Relaxed crystal structures

CuP10 (P-1), relaxed in r2SCAN+rVV10:
{"group": "P-1", "cell": {"a": 7.114, "b": 11.495, "c": 11.83, "alpha": 68.08, "beta": 83.5, "gamma": 84.02}, "sites": [["Cu", "2i", 0.2294, 0.1176, 0.468], ["Cu", "2i", 0.2262, 0.823, 0.7524], ["P", "2i", 0.0542, 0.3203, 0.9201], ["P", "2i", 0.0547, 0.5482, 0.6916], ["P", "2i", 0.0619, 0.8305, 0.462], ["P", "2i", 0.0672, 0.1018, 0.2005], ["P", "2i", 0.1626, 0.8968, 0.2638], ["P", "2i", 0.1672, 0.6307, 0.5004], ["P", "2i", 0.1725, 0.1276, 0.0086], ["P", "2i", 0.1848, 0.355, 0.7338], ["P", "2i", 0.2258, 0.4393, 0.9776], ["P", "2i", 0.2491, 0.2044, 0.259], ["P", "2i", 0.2504, 0.9054, 0.5453], ["P", "2i", 0.239, 0.6117, 0.795], ["P", "2i", 0.4796, 0.4271, 0.2918], ["P", "2i", 0.4892, 0.6497, 0.0567], ["P", "2i", 0.4766, 0.9063, 0.2677], ["P", "2i", 0.4881, 0.1594, 0.5327], ["P", "2i", 0.4794, 0.6381, 0.5127], ["P", "2i", 0.4849, 0.1471, 0.0131], ["P", "2i", 0.4925, 0.8862, 0.7923], ["P", "2i", 0.5002, 0.6278, 0.2487]]}

TmP5 (P21/m), relaxed in r2SCAN+rVV10:
{"group": "P2_1/m", "cell": {"a": 4.897, "b": 9.313, "c": 5.296, "beta": 102.66}, "sites": [["Tm", "2e", 0.0031, 0.25, 0.3483], ["P", "2e", 0.273, 0.25, 0.893], ["P", "4f", 0.2837, 0.5293, 0.4039], ["P", "4f", 0.383, 0.593, 0.0424]]}

AlSiP3 (Pnma), relaxed in r2SCAN+rVV10:
{"group": "Pnma", "cell": {"a": 5.876, "b": 9.867, "c": 6.093}, "sites": [["Al", "4a", 0, 0, 0], ["Si", "4c", -0.0001, 0.25, 0.4383], ["P", "4c", 0.1129, 0.25, 0.0869], ["P", "8d", 0.1105, 0.0587, 0.6075]]}

NiSi3P4 (I-42m), relaxed in r2SCAN+rVV10:
{"group": "I-42m", "cell": {"a": 5.16, "c": 10.35}, "sites": [["Ni", "2a", 0, 0, 0], ["Si", "2b", 0, 0, 0.5], ["Si", "4d", 0, 0.5, 0.25], ["P", "8i", 0.2412, 0.2412, 0.1186]]}

NbP (I41md), relaxed in r2SCAN+rVV10:
{"group": "I4_1md", "cell": {"a": 3.335, "c": 11.413}, "sites": [["Nb", "4a", 0, 0, 0], ["P", "4a", 0, 0, 0.4172]]}

SrP3 (C2/m), relaxed in r2SCAN+rVV10:
{"group": "C2/m", "cell": {"a": 11.464, "b": 7.406, "c": 8.564, "beta": 103.56}, "sites": [["Sr", "4i", 0.0423, 0, 0.2403], ["Sr", "4i", 0.2927, 0, 0.7241], ["P", "4i", 0.3268, 0, 0.3392], ["P", "4i", 0.4167, 0, 0.1339], ["P", "8j", 0.098, 0.2623, 0.5231], ["P", "8j", 0.1508, 0.2462, 0.9869]]}

NiP2 (C2/c), relaxed in r2SCAN+rVV10:
{"group": "C2/c", "cell": {"a": 6.413, "b": 5.571, "c": 5.589, "beta": 119.3}, "sites": [["Ni", "4c", 0.25, 0.25, 0], ["P", "8f", 0.1971, 0.1146, 0.3341]]}

BeP2 (C2/c), relaxed in r2SCAN+rVV10:
{"group": "C2/c", "cell": {"a": 10.02, "b": 10.02, "c": 7.907, "beta": 108.43}, "sites": [["Be", "8f", 0.0835, 0.1865, 0.0766], ["Be", "8f", 0.1703, 0.4394, 0.4267], ["P", "4e", 0, 0.0672, 0.25], ["P", "4e", 0, 0.5576, 0.25], ["P", "8f", 0.0807, 0.3121, 0.5794], ["P", "8f", 0.166, 0.064, 0.9161], ["P", "8f", 0.246, 0.3122, 0.2531]]}

ZnP2 (C2/c), relaxed in r2SCAN+rVV10:
{"group": "C2/c", "cell": {"a": 10.583, "b": 10.581, "c": 8.469, "beta": 108.05}, "sites": [["Zn", "8f", 0.086, 0.1863, 0.0778], ["Zn", "8f", 0.1723, 0.4414, 0.4333], ["P", "4e", 0, 0.0569, 0.25], ["P", "4e", 0, 0.5666, 0.25], ["P", "8f", 0.0812, 0.3117, 0.5923], ["P", "8f", 0.1608, 0.0666, 0.8971], ["P", "8f", 0.2574, 0.3117, 0.2587]]}

Cu4SnP10 (R3m), relaxed in r2SCAN+rVV10:
{"group": "R3m", "cell": {"a": 7.235, "c": 17.691}, "sites": [["Cu", "3a", 0, 0, 0], ["Cu", "9b", 0.1676, 0.8324, 0.2058], ["Sn", "3a", 0, 0, 0.4278], ["P", "3a", 0, 0, 0.8732], ["P", "9b", 0.1638, 0.8362, 0.8325], ["P", "9b", 0.1649, 0.8351, 0.7094], ["P", "9b", 0.1711, 0.8289, 0.3323]]}
